Relaxed crystal structures

RbAu (F-43m), relaxed in r2SCAN+rVV10:
{"group": "F-43m", "cell": {"a": 7.68}, "sites": [["Rb", "4a", 0, 0, 0], ["Au", "4c", 0.25, 0.25, 0.25]]}

FeTe (I-4m2), relaxed in r2SCAN+rVV10:
{"group": "I-4m2", "cell": {"a": 4.169, "c": 6.344}, "sites": [["Fe", "2a", 0, 0, 0], ["Te", "2c", 0, 0.5, 0.25]]}
